Relaxed crystal structures

Sc2Zn16Ge (R3m), relaxed in r2SCAN:
{"group": "R3m", "cell": {"a": 8.853, "c": 12.725}, "sites": [["Sc", "3a", 0, 0, 0], ["Sc", "3a", 0, 0, 0.3386], ["Zn", "3a", 0, 0, 0.5755], ["Zn", "9b", 0.1621, 0.8379, 0.503], ["Zn", "9b", 0.1628, 0.8372, 0.1618], ["Zn", "9b", 0.1749, 0.8251, 0.8451], ["Zn", "18c", 0.0004, 0.3175, 0.6698], ["Ge", "3a", 0, 0, 0.774]]}

ScRu3Al2 (P-3m1), relaxed in r2SCAN:
{"group": "P-3m1", "cell": {"a": 4.331, "c": 5.265}, "sites": [["Sc", "1a", 0, 0, 0], ["Al", "2d", "1/3", "2/3", 0.3248], ["Ru", "1b", 0, 0, 0.5], ["Ru", "2d", "1/3", "2/3", 0.8155]]}

ScRu3Al2 (Cmmm), relaxed in PBEsol:
{"group": "Cmmm", "cell": {"a": 4.276, "b": 12.874, "c": 3.076}, "sites": [["Sc", "2a", 0, 0, 0], ["Ru", "2c", 0.5, 0, 0.5], ["Ru", "4j", 0, 0.177, 0.5], ["Al", "4i", 0, 0.3368, 0]]}

ScRu3Al2 (P-3m1), relaxed in PBEsol:
{"group": "P-3m1", "cell": {"a": 4.315, "c": 5.241}, "sites": [["Sc", "1a", 0, 0, 0], ["Al", "2d", "1/3", "2/3", 0.3239], ["Ru", "1b", 0, 0, 0.5], ["Ru", "2d", "1/3", "2/3", 0.8156]]}

Sc8As6Se (Fm-3m), relaxed in r2SCAN:
{"group": "Fm-3m", "cell": {"a": 10.845}, "sites": [["Sc", "24e", 0.2487, 0, 0], ["Sc", "8c", 0.25, 0.25, 0.25], ["As", "24d", 0, 0.25, 0.25], ["Se", "4b", 0.5, 0.5, 0.5]]}

ScTaPt6 (P4/mmm), relaxed in r2SCAN:
{"group": "P4/mmm", "cell": {"a": 3.975, "c": 7.95}, "sites": [["Sc", "1a", 0, 0, 0], ["Ta", "1b", 0, 0, 0.5], ["Pt", "1c", 0.5, 0.5, 0], ["Pt", "1d", 0.5, 0.5, 0.5], ["Pt", "4i", 0, 0.5, 0.2571]]}

Sc2MgRh5B2 (P4/mbm), relaxed in r2SCAN:
{"group": "P4/mbm", "cell": {"a": 9.384, "c": 3.044}, "sites": [["Sc", "4g", 0.1758, 0.6758, 0], ["Mg", "2a", 0, 0, 0], ["Rh", "2c", 0, 0.5, 0.5], ["Rh", "8j", 0.0706, 0.2208, 0.5], ["B", "4g", 0.3754, 0.8754, 0]]}

Sc2ZnSi3 (Fmmm), relaxed in r2SCAN:
{"group": "Fmmm", "cell": {"a": 7.401, "b": 7.931, "c": 13.686}, "sites": [["Sc", "8f", 0.25, 0.25, 0.25], ["Sc", "8g", 0.2442, 0, 0], ["Zn", "8i", 0, 0, 0.3337], ["Si", "8i", 0, 0, 0.1667], ["Si", "16m", 0, 0.2484, 0.4165]]}
